Relaxed surfaces of GeSeN2Sr6 (Pmn21)

Miller indices refer to the conventional cell with roughly a = 10.2 Å, b = 7.3 Å, c = 7.2 Å. A slab's termination, or an adsorbate's site, needn't be the most stable one. Unless it was free, the lattice is the bulk crystal's, which may come from another functional.

A (010) slab (4 Ge, 8 N, 4 Se and 24 Sr atoms), relaxed in r2SCAN:
40
Lattice="7.1857 0 0 0 10.2311 0 0 0 29.4271" pbc="T T F"
Sr 4.969 2.725 8.011
Sr 4.969 7.506 8.011
Sr 0.498 5.116 8.821
Se 3.781 0 9.318
N 6.946 2.642 9.319
N 6.946 7.589 9.319
Sr 6.955 0 9.479
Ge 3.681 5.116 9.606
Sr 2.066 2.346 10.68
Sr 2.066 7.885 10.68
Sr 5.668 2.943 11.461
Sr 5.668 7.288 11.461
Ge 0.019 0 12.675
Sr 3.917 0 12.829
N 3.499 2.599 12.86
Sr 3.05 5.116 12.903
N 3.499 7.632 12.86
Se 7.053 5.116 13.353
Sr 1.469 2.234 14.415
Sr 1.469 7.997 14.415
Sr 5.062 2.881 15.012
Sr 5.062 7.35 15.012
Se 3.46 0 16.074
Sr 6.642 0 16.524
N 7.092 2.516 16.567
Sr 0.325 5.116 16.599
N 7.092 7.715 16.567
Ge 3.612 5.116 16.752
Sr 2.075 2.173 17.966
Sr 2.075 8.058 17.966
Sr 5.659 2.769 18.747
Sr 5.659 7.462 18.747
Ge 0.088 0 19.822
Sr 3.362 5.116 19.948
N 3.353 2.473 20.108
Se 0.188 5.116 20.109
N 3.353 7.758 20.108
Sr 4.091 0 20.606
Sr 1.376 2.39 21.416
Sr 1.376 7.841 21.416

A (010) slab (4 Ge, 8 N, 4 Se and 24 Sr atoms), relaxed in r2SCAN:
40
Lattice="7.1857 0 0 0 10.2311 0 0 0 29.4091" pbc="T T F"
Sr 5.737 2.554 8.013
Sr 5.737 7.678 8.013
Sr 3.459 0 9.15
N 3.761 2.619 9.307
N 3.761 7.612 9.307
Sr 3.219 5.116 9.36
Ge 6.875 0 9.492
Se 7.054 5.116 9.537
Sr 1.462 2.386 10.724
Sr 1.462 7.846 10.724
Sr 5.059 2.656 11.442
Sr 5.059 7.575 11.442
Se 3.405 0 12.583
Sr 0.247 5.116 12.785
N 0.025 2.555 12.904
N 0.025 7.676 12.904
Sr 6.906 0 12.965
Ge 3.551 5.116 13.011
Sr 2.13 2.335 14.351
Sr 2.13 7.896 14.351
Sr 5.723 2.781 15.058
Sr 5.723 7.45 15.058
Ge 7.144 0 16.398
Sr 3.313 5.116 16.444
N 3.618 2.561 16.505
N 3.618 7.671 16.505
Sr 3.84 0 16.624
Se 6.998 5.116 16.826
Sr 1.467 2.46 17.967
Sr 1.467 7.771 17.967
Sr 5.055 2.73 18.685
Sr 5.055 7.501 18.685
Se 3.461 0 19.872
Ge 3.282 5.116 19.917
Sr 6.811 0 20.049
N 0.168 2.497 20.102
N 0.168 7.735 20.102
Sr 7.052 5.116 20.259
Sr 2.145 2.562 21.396
Sr 2.145 7.669 21.396

A (001) slab (4 Ge, 8 N, 4 Se and 24 Sr atoms), relaxed in r2SCAN with the first 16 atoms held:
40
Lattice="7.2913 0 0 0 10.2311 0 0 0 29.2084" pbc="T T F"
Sr 1.716 5.116 12.34
Se 5.158 0 12.721
N 1.823 2.566 12.802
Ge 5.717 5.116 12.845
N 1.823 7.665 12.802
Sr 1.952 0 13.258
Sr 3.923 2.909 14.323
Sr 3.923 7.322 14.323
Sr 0.287 2.895 14.886
Sr 0.287 7.336 14.886
Sr 5.576 0 15.933
Se 2.133 5.116 16.314
Ge 1.575 0 16.437
N 5.468 2.549 16.395
N 5.468 7.682 16.395
Sr 5.339 5.116 16.851
Sr 0.406 2.545 7.967
Sr 0.406 7.686 7.967
Sr 5.174 0 8.755
Se 1.855 5.116 9.24
N 5.695 2.53 9.257
N 5.695 7.701 9.257
Ge 1.596 0 9.407
Sr 5.339 5.116 9.504
Sr 3.354 2.362 10.67
Sr 3.354 7.869 10.67
Sr 6.972 2.224 11.378
Sr 6.972 8.007 11.378
Sr 3.293 2.376 17.808
Sr 3.293 7.855 17.808
Sr 6.909 2.317 18.573
Sr 6.909 7.914 18.573
Se 5.078 0 19.878
N 1.981 2.536 19.932
Ge 5.353 5.116 19.907
N 1.981 7.695 19.932
Sr 1.734 0 20.049
Sr 1.477 5.116 20.017
Sr 3.954 2.705 21.262
Sr 3.954 7.527 21.262

A (120) slab (6 Ge, 12 N, 6 Se and 36 Sr atoms), relaxed in r2SCAN with the first 26 atoms held:
60
Lattice="7.1857 0 0 0 21.7225 0 0 0 25.696" pbc="T T F"
Sr 1.482 0.762 10.987
Sr 2.045 11.633 10.974
N 7.147 6.624 11.128
N 3.554 17.47 11.134
Sr 5.075 1.61 11.275
Sr 5.638 12.461 11.288
Sr 0.417 4.164 11.868
Sr 3.092 15.032 11.888
Ge 3.597 4.29 12.223
Se 7.066 15.172 12.282
Sr 2.045 7.45 12.465
Sr 1.482 18.327 12.468
N 3.554 12.667 12.846
N 7.147 1.789 12.85
Sr 5.638 7.007 13.231
Sr 5.075 17.852 13.228
Se 3.473 21.007 13.414
Ge 0.004 10.166 13.473
Sr 4.01 10.293 13.828
Sr 6.685 21.147 13.808
Sr 2.045 1.995 14.408
Sr 1.482 12.847 14.421
N 3.554 7.832 14.568
N 7.147 18.709 14.562
Sr 5.638 2.824 14.722
Sr 5.075 13.695 14.709
Sr 0.623 13.133 8.02
Sr 5.717 0.198 8.132
Sr 4.809 11.065 8.117
Sr 2.91 2.789 8.546
Ge 3.58 13.957 8.896
Se 6.907 2.998 8.968
Sr 2.122 17.058 9.077
Sr 1.414 6.058 9.182
N 3.739 0.686 9.437
N 6.857 11.407 9.389
Sr 5.542 16.664 9.834
Sr 5.05 5.724 9.855
Ge 7.085 19.685 10.149
Se 3.587 8.898 10.25
N 2.896 4.539 10.337
Sr 6.731 9.076 10.448
Sr 3.842 19.986 10.356
Sr 3.138 5.38 15.248
Sr 0.249 16.193 15.34
Se 7.18 5.559 15.446
N 6.489 9.917 15.359
Ge 3.493 16.494 15.547
Sr 1.458 8.733 15.841
Sr 1.949 19.515 15.862
N 3.264 3.049 16.307
N 0.146 13.77 16.259
Sr 5.007 8.399 16.514
Sr 5.715 19.121 16.619
Se 3.314 11.458 16.728
Ge 7.173 0.499 16.8
Sr 6.503 11.667 17.15
Sr 1.216 3.391 17.579
Sr 2.124 14.259 17.564
Sr 4.216 1.324 17.676

A (102) slab (8 Ge, 16 N, 8 Se and 48 Sr atoms), relaxed in r2SCAN with the first 30 atoms held:
80
Lattice="7.2913 0 0 0 21.6872 0 0 0 28.9652" pbc="T T F"
Ge 1.575 -0.001 11.98
Sr 3.923 7.608 12.411
Sr 1.952 10.705 12.37
Sr 3.368 19.114 12.644
N 5.468 2.418 12.785
N 1.823 13.278 12.79
Sr 0.287 7.434 12.946
Sr 1.716 15.836 13.199
Sr 7.005 18.915 13.17
Se 2.133 4.866 13.559
Ge 5.717 15.669 13.675
Sr 3.368 1.591 14.106
Sr 5.339 4.688 14.065
Sr 3.923 13.097 14.338
N 5.468 7.261 14.485
N 1.823 18.088 14.48
Sr 7.005 1.417 14.641
Sr 5.576 9.819 14.894
Sr 0.287 12.898 14.865
Se 5.158 20.536 15.254
Ge 1.575 9.652 15.37
Sr 3.923 17.261 15.801
Sr 1.952 20.359 15.76
Sr 3.368 7.08 16.033
N 1.823 1.244 16.18
N 5.468 12.071 16.175
Sr 0.287 17.088 16.336
Sr 1.716 3.802 16.589
Sr 7.005 6.881 16.56
Se 2.133 14.519 16.949
Sr 4.808 13.157 7.716
Sr 6.902 3.986 8.139
Sr 0.606 15.062 8.247
Se 5.403 1.396 8.794
Ge 1.809 12.052 8.782
Sr 2.181 1.215 9.018
Sr 4.104 19.62 9.105
Sr 3.514 9.47 9.386
N 5.83 14.492 9.365
N 1.616 3.597 9.468
Sr 7.263 9.208 9.646
Sr 1.973 6.06 9.72
Sr 0.519 19.609 9.813
Ge 5.714 6.226 10.207
Se 2.18 16.918 10.322
N 2.67 20.798 10.537
Sr 5.41 16.63 10.656
Sr 4.027 3.499 10.868
N 1.897 8.471 10.942
Sr 3.42 13.725 10.874
N 5.663 19.177 10.967
Sr 7.044 13.252 11.169
Sr 5.236 0.098 11.498
Sr 0.282 3.11 11.499
Se 5.234 10.732 11.889
Ge 5.697 3.731 16.936
Sr 5.448 14.326 17.305
Sr 3.343 11.431 17.568
Sr 3.921 1.238 17.712
N 1.818 5.937 18.032
Sr 6.98 11.086 18.001
N 5.446 16.841 18.034
Sr 0.091 1.022 18.275
Se 5.096 8.51 18.423
Sr 5.615 19.457 18.457
Ge 1.664 18.891 18.62
N 5.815 3.193 18.853
Sr 3.947 5.122 19.15
Sr 1.839 8.351 19.183
Sr 3.424 16.318 19.315
N 5.043 21.631 19.53
Sr 0.318 4.771 19.696
N 2.131 10.745 19.686
Sr 6.897 16.383 19.945
Se 2.193 2.363 20.147
Ge 5.513 13.29 20.242
Sr 3.005 20.849 20.565
Sr 5.282 1.949 20.814
Sr 4.272 10.463 20.856
Sr 1.291 12.583 20.917
